Relaxed point defects in Sb2Se3 (Pnma)

Each is one defect in a periodic cell, named by the atoms that it adds and removes. Nearby atoms may have rearranged, and its site needn't be the most stable one. Unless it was free, the lattice is the bulk crystal's, which may come from another functional.

One Se vacancy (Sb24Se35), relaxed in r2SCAN+rVV10:
59
Lattice="0 0 -11.5995 0 -11.9672 0 -12.013 -11.9672 -11.5995" pbc="T T T"
Sb -11.657 -22.935 -19.389
Sb -11.668 -18.967 -19.394
Sb -11.658 -14.961 -19.394
Se -10.471 -12.976 -18.054
Se -10.465 -20.951 -18.035
Se -10.496 -16.973 -18.039
Sb -7.387 -10.586 -17.122
Sb -7.746 -14.773 -16.994
Sb -7.759 -18.846 -16.829
Se -5.386 -14.934 -15.914
Se -5.344 -6.929 -15.882
Se -5.22 -10.997 -15.785
Se -8.557 -12.845 -15.28
Se -8.57 -16.917 -15.178
Se -8.468 -8.929 -15.167
Se -2.525 -12.984 -13.878
Se -2.536 -8.985 -13.877
Se -2.555 -4.981 -13.865
Sb -6.457 -12.96 -13.686
Sb -6.392 -16.917 -13.583
Sb -6.32 -8.943 -13.516
Se -11.364 -22.947 -13.133
Se -11.373 -18.952 -13.133
Se -11.379 -14.967 -13.071
Se -7.617 -14.948 -12.276
Se -7.561 -10.937 -12.26
Se -7.562 -18.928 -12.233
Sb -1.738 -10.982 -12.085
Sb -1.735 -6.989 -12.075
Sb -1.748 -2.998 -12.062
Sb -10.292 -16.958 -11.158
Sb -10.29 -12.977 -11.165
Sb -10.284 -20.952 -11.149
Se -4.51 -12.923 -11.003
Se -4.422 -8.953 -11.018
Se -4.549 -4.993 -10.966
Se -0.662 -8.987 -10.116
Se -0.659 -5.008 -10.102
Se -0.651 -0.998 -10.1
Sb -5.599 -10.947 -9.692
Sb -5.697 -14.934 -9.567
Sb -5.655 -6.965 -9.626
Se -9.501 -18.961 -9.352
Se -9.481 -14.97 -9.359
Se -9.49 -10.969 -9.358
Se -3.464 -14.951 -8.121
Se -3.513 -10.912 -8.019
Se -3.551 -7.068 -8.026
Se -6.635 -16.929 -7.396
Se -6.608 -12.898 -7.313
Sb -4.191 -12.987 -6.309
Sb -4.271 -5.037 -6.324
Sb -4.581 -9.059 -6.134
Se -1.526 -10.997 -5.192
Se -1.578 -6.988 -5.188
Se -1.551 -2.991 -5.209
Sb -0.392 -5.009 -3.867
Sb -0.345 -1.006 -3.855
Sb -0.372 -8.983 -3.842
